Relaxed structures from a DFT study of cyclo[CH2CH2CH2CH2CHCH] adsorbed on Ru/Si-terminated CsCl-type RuSi(110)

They can include metastable forms and reference structures, such as a clean host or a free molecule. Learned potentials proposed many of the starting structures, and made any amorphous part.

A slab (C6H10Ru32Si32), relaxed in rev-vdW-DF2 with the first 32 atoms held:
80
Lattice="10.1525 0 0 -3.3842 9.5719 0 0 0 25" pbc="T T F"
Ru 0.846 1.196 6
Si 3.384 1.196 6
Ru 5.922 1.196 6
Si 8.46 1.196 6
Si 0 3.59 6
Ru 2.538 3.59 6
Si 5.076 3.59 6
Ru 7.614 3.59 6
Ru -0.846 5.982 6
Si 1.692 5.982 6
Ru 4.23 5.982 6
Si 6.768 5.982 6
Si -1.692 8.375 6
Ru 0.846 8.375 6
Si 3.384 8.375 6
Ru 5.922 8.375 6
Si 0 0 8.072
Ru 2.538 0 8.072
Si 5.076 0 8.072
Ru 7.614 0 8.072
Ru -0.846 2.393 8.072
Si 1.692 2.393 8.072
Ru 4.23 2.393 8.072
Si 6.768 2.393 8.072
Si -1.692 4.786 8.072
Ru 0.846 4.786 8.072
Si 3.384 4.786 8.072
Ru 5.922 4.786 8.072
Ru -2.538 7.179 8.072
Si 0 7.179 8.072
Ru 2.538 7.179 8.072
Si 5.076 7.179 8.072
Ru 0.89 1.161 10.139
Ru 5.922 1.188 10.092
Ru 2.528 3.585 10.091
Ru 7.616 3.589 10.078
Ru -0.85 5.994 10.098
Ru 4.229 5.983 10.078
Ru 0.802 8.405 10.135
Ru 5.929 8.376 10.098
Si 3.382 1.195 10.224
Si 8.45 1.195 10.184
Si -0.006 3.599 10.179
Si 5.076 3.59 10.162
Si 1.696 5.974 10.183
Si 6.763 5.977 10.171
Si -1.694 8.37 10.213
Si 3.395 8.375 10.181
Ru -0.845 2.394 12.11
Ru 4.249 2.425 12.118
Ru 0.834 4.792 12.134
Ru 5.917 4.774 12.108
Ru 2.549 7.175 12.113
Ru 7.594 7.16 12.139
Ru 4.231 9.567 12.139
Si 5.1 0.003 12.208
Si 10.14 0.004 12.218
Si 1.698 2.429 12.207
Si 0.012 7.172 12.213
Si 6.783 2.396 12.292
Si 3.384 4.8 12.296
Si 8.448 4.755 12.265
Si 5.06 7.162 12.274
Ru -0.837 9.558 12.356
H -2.332 7.216 14.211
C 3.224 0.05 14.6
C 1.859 0.359 14.614
H 3.921 0.896 14.573
H 1.568 1.414 14.606
H -0.312 6.388 14.949
H 1.298 8.055 14.91
H 6.633 9.182 15.041
C -2.1 7.555 15.263
C 0.358 8.423 15.359
C -2.474 9.024 15.356
C -0.627 7.248 15.566
H 7.385 6.94 15.885
H 0.651 8.825 16.348
H -2.429 9.344 16.418
H -0.538 6.906 16.609

A slab (C6H10Ru32Si32), relaxed in rev-vdW-DF2 with the first 32 atoms held:
80
Lattice="10.1525 0 0 -3.3842 9.5719 0 0 0 25" pbc="T T F"
Ru 0.846 1.196 6
Si 3.384 1.196 6
Ru 5.922 1.196 6
Si 8.46 1.196 6
Si 0 3.59 6
Ru 2.538 3.59 6
Si 5.076 3.59 6
Ru 7.614 3.59 6
Ru -0.846 5.982 6
Si 1.692 5.982 6
Ru 4.23 5.982 6
Si 6.768 5.982 6
Si -1.692 8.375 6
Ru 0.846 8.375 6
Si 3.384 8.375 6
Ru 5.922 8.375 6
Si 0 0 8.072
Ru 2.538 0 8.072
Si 5.076 0 8.072
Ru 7.614 0 8.072
Ru -0.846 2.393 8.072
Si 1.692 2.393 8.072
Ru 4.23 2.393 8.072
Si 6.768 2.393 8.072
Si -1.692 4.786 8.072
Ru 0.846 4.786 8.072
Si 3.384 4.786 8.072
Ru 5.922 4.786 8.072
Ru -2.538 7.179 8.072
Si 0 7.179 8.072
Ru 2.538 7.179 8.072
Si 5.076 7.179 8.072
Ru 0.845 1.193 10.078
Ru 5.916 1.191 10.093
Ru 2.544 3.589 10.091
Ru 7.613 3.587 10.078
Ru -0.843 5.989 10.092
Ru 4.185 6.012 10.133
Ru 0.894 8.338 10.139
Ru 5.909 8.37 10.098
Si 3.378 1.205 10.183
Si 8.465 1.202 10.171
Si -0.001 3.588 10.166
Si 5.08 3.58 10.18
Si 1.689 5.979 10.213
Si 6.778 5.981 10.181
Si -1.703 8.377 10.179
Si 3.392 8.379 10.214
Ru 7.626 0.042 12.129
Ru -0.838 2.4 12.112
Ru 4.231 2.394 12.138
Ru 0.829 4.762 12.119
Ru 5.929 4.781 12.109
Ru 7.61 7.185 12.131
Ru -0.851 9.566 12.11
Si 5.056 0.015 12.198
Si 3.391 4.764 12.203
Si -0.027 7.165 12.223
Si 5.095 7.177 12.225
Si 0.011 0.012 12.291
Si 1.691 2.374 12.293
Si 6.782 2.421 12.277
Si 8.449 4.781 12.291
Ru 2.568 7.171 12.351
H 3.88 9.302 14.382
H 1.775 5.764 14.597
C 2.606 6.479 14.617
C 2.261 7.838 14.578
H 1.195 8.081 14.61
H 4.365 5.193 14.783
H 5.446 7.375 14.921
C 3.192 8.891 15.16
C 3.833 5.979 15.348
H 5.984 0.184 15.499
C 4.806 7.081 15.772
H 3.446 5.471 16.253
C 4.061 8.315 16.279
H 5.487 6.684 16.541
H 4.77 9.081 16.63
H 3.424 8.044 17.141

A slab (C6H10Ru32Si32), relaxed in rev-vdW-DF2 with the first 32 atoms held:
80
Lattice="10.1525 0 0 -3.3842 9.5719 0 0 0 25" pbc="T T F"
Ru 0.846 1.196 6
Si 3.384 1.196 6
Ru 5.922 1.196 6
Si 8.46 1.196 6
Si 0 3.59 6
Ru 2.538 3.59 6
Si 5.076 3.59 6
Ru 7.614 3.59 6
Ru -0.846 5.982 6
Si 1.692 5.982 6
Ru 4.23 5.982 6
Si 6.768 5.982 6
Si -1.692 8.375 6
Ru 0.846 8.375 6
Si 3.384 8.375 6
Ru 5.922 8.375 6
Si 0 0 8.072
Ru 2.538 0 8.072
Si 5.076 0 8.072
Ru 7.614 0 8.072
Ru -0.846 2.393 8.072
Si 1.692 2.393 8.072
Ru 4.23 2.393 8.072
Si 6.768 2.393 8.072
Si -1.692 4.786 8.072
Ru 0.846 4.786 8.072
Si 3.384 4.786 8.072
Ru 5.922 4.786 8.072
Ru -2.538 7.179 8.072
Si 0 7.179 8.072
Ru 2.538 7.179 8.072
Si 5.076 7.179 8.072
Ru 0.845 1.197 10.079
Ru 5.928 1.197 10.091
Ru 2.541 3.599 10.092
Ru 7.57 3.621 10.132
Ru 4.284 5.943 10.141
Ru -0.855 5.976 10.097
Ru 0.847 8.373 10.079
Ru 5.911 8.374 10.089
Si 3.382 1.194 10.168
Si 8.464 1.187 10.18
Si 0.01 3.591 10.18
Si 5.072 3.584 10.208
Si 1.683 5.984 10.182
Si 6.779 5.987 10.21
Si -1.69 8.381 10.167
Si 3.38 8.383 10.182
Ru 2.544 0 12.111
Ru 7.61 0.001 12.137
Ru -0.839 2.393 12.11
Ru 4.21 2.371 12.117
Ru 0.84 4.792 12.134
Ru -2.536 7.223 12.118
Ru 2.541 7.174 12.112
Si 6.773 2.365 12.195
Si -1.672 4.796 12.232
Si 3.36 4.778 12.224
Si 5.067 7.193 12.205
Si 0.01 0.029 12.28
Si 1.68 2.384 12.289
Si 0.012 7.189 12.29
Si 1.687 9.554 12.295
Ru 5.958 4.766 12.358
H 7.896 3.074 14.618
H 5.002 3.408 14.575
C 5.912 4.015 14.632
C 5.745 5.404 14.628
H 4.718 5.782 14.621
H 7.018 7.175 14.61
H -1.423 5.477 14.934
C 7.093 3.353 15.325
C 6.756 6.328 15.276
H 6.748 2.403 15.764
C 8.024 5.63 15.771
H 6.237 6.797 16.134
C 7.695 4.275 16.391
H -1.613 6.286 16.489
H 8.6 3.808 16.811
H 6.981 4.406 17.224

A slab (C6H10Ru32Si32), relaxed in rev-vdW-DF2 with the first 32 atoms held:
80
Lattice="10.1525 0 0 -3.3842 9.5719 0 0 0 25" pbc="T T F"
Ru 0.846 1.196 6
Si 3.384 1.196 6
Ru 5.922 1.196 6
Si 8.46 1.196 6
Si 0 3.59 6
Ru 2.538 3.59 6
Si 5.076 3.59 6
Ru 7.614 3.59 6
Ru -0.846 5.982 6
Si 1.692 5.982 6
Ru 4.23 5.982 6
Si 6.768 5.982 6
Si -1.692 8.375 6
Ru 0.846 8.375 6
Si 3.384 8.375 6
Ru 5.922 8.375 6
Si 0 0 8.072
Ru 2.538 0 8.072
Si 5.076 0 8.072
Ru 7.614 0 8.072
Ru -0.846 2.393 8.072
Si 1.692 2.393 8.072
Ru 4.23 2.393 8.072
Si 6.768 2.393 8.072
Si -1.692 4.786 8.072
Ru 0.846 4.786 8.072
Si 3.384 4.786 8.072
Ru 5.922 4.786 8.072
Ru -2.538 7.179 8.072
Si 0 7.179 8.072
Ru 2.538 7.179 8.072
Si 5.076 7.179 8.072
Ru 0.847 1.196 10.078
Ru 5.912 1.192 10.091
Ru 2.534 3.601 10.098
Ru 7.613 3.589 10.078
Ru -0.839 5.982 10.098
Ru 4.186 6.012 10.135
Ru 0.89 8.34 10.139
Ru 5.922 8.367 10.092
Si 3.378 1.205 10.179
Si 8.46 1.196 10.162
Si -0.006 3.583 10.171
Si 5.08 3.58 10.183
Si 1.691 5.977 10.213
Si 6.779 5.981 10.181
Si -1.703 8.374 10.184
Si 3.382 8.374 10.224
Ru 2.539 0 12.11
Ru 7.633 0.031 12.118
Ru 4.218 2.399 12.134
Ru 9.301 2.381 12.107
Ru 0.825 4.766 12.138
Ru 5.933 4.781 12.113
Ru 7.615 7.173 12.139
Si 5.083 0.035 12.208
Si 3.396 4.777 12.212
Si -0.012 7.183 12.218
Si 5.1 7.181 12.208
Si 0.015 0.002 12.293
Si 1.68 2.361 12.264
Si 6.767 2.406 12.296
Si 8.444 4.769 12.274
Ru 2.547 7.162 12.356
H 1.045 4.821 14.208
C 3.227 7.215 14.601
C 1.864 7.532 14.616
H 3.929 8.056 14.576
H 1.58 8.589 14.61
H 4.675 5.637 14.902
H 3.057 3.979 14.954
H -0.134 6.793 15.038
C 1.277 5.158 15.261
C 3.74 6.011 15.356
C 0.91 6.629 15.355
C 2.747 4.843 15.568
H 0.604 4.546 15.881
H 4.04 6.41 16.344
H 0.955 6.947 16.418
H 2.832 4.505 16.612

A slab (C6H10Ru32Si32), relaxed in rev-vdW-DF2 with the first 32 atoms held:
80
Lattice="10.1525 0 0 -3.3842 9.5719 0 0 0 25" pbc="T T F"
Ru 0.846 1.196 6
Si 3.384 1.196 6
Ru 5.922 1.196 6
Si 8.46 1.196 6
Si 0 3.59 6
Ru 2.538 3.59 6
Si 5.076 3.59 6
Ru 7.614 3.59 6
Ru -0.846 5.982 6
Si 1.692 5.982 6
Ru 4.23 5.982 6
Si 6.768 5.982 6
Si -1.692 8.375 6
Ru 0.846 8.375 6
Si 3.384 8.375 6
Ru 5.922 8.375 6
Si 0 0 8.072
Ru 2.538 0 8.072
Si 5.076 0 8.072
Ru 7.614 0 8.072
Ru -0.846 2.393 8.072
Si 1.692 2.393 8.072
Ru 4.23 2.393 8.072
Si 6.768 2.393 8.072
Si -1.692 4.786 8.072
Ru 0.846 4.786 8.072
Si 3.384 4.786 8.072
Ru 5.922 4.786 8.072
Ru -2.538 7.179 8.072
Si 0 7.179 8.072
Ru 2.538 7.179 8.072
Si 5.076 7.179 8.072
Ru 0.857 1.186 10.101
Ru 5.923 1.192 10.089
Ru 2.532 3.591 10.09
Ru 7.618 3.587 10.09
Ru -0.857 5.988 10.099
Ru 4.227 5.985 10.09
Ru 0.835 8.379 10.099
Ru 5.932 8.369 10.098
Si 3.387 1.2 10.185
Si 8.46 1.197 10.185
Si 0 3.589 10.184
Si 5.076 3.59 10.175
Si 1.693 5.981 10.185
Si 6.765 5.979 10.184
Si -1.691 8.375 10.188
Si 3.385 8.375 10.183
Ru -0.84 2.389 12.128
Ru 4.235 2.405 12.12
Ru 0.838 4.789 12.129
Ru 5.917 4.777 12.121
Ru 2.538 7.185 12.128
Ru 7.607 7.177 12.15
Ru 4.233 9.57 12.128
Ru 2.547 0.002 12.153
Si 10.143 0.004 12.241
Si 0.012 7.173 12.239
Si 5.094 0.017 12.257
Si 1.698 2.41 12.261
Si 6.772 2.39 12.286
Si 3.38 4.791 12.282
Si 8.45 4.765 12.254
Si 5.064 7.169 12.265
H -2.425 7.266 14.332
H -0.815 9.436 14.317
H 1.314 9.062 15.344
C -2.141 7.29 15.436
C -0.823 9.436 15.446
H -0.84 5.493 15.506
H -2.989 9.288 15.526
C -0.837 6.584 15.598
H 2.574 0.928 15.729
C 0.322 7.224 15.814
H 1.243 6.642 15.925
H 7.191 6.731 15.915
C -2.104 8.745 15.899
C 0.437 8.717 15.924
H -2.157 8.77 17.003
H 0.658 8.993 16.973
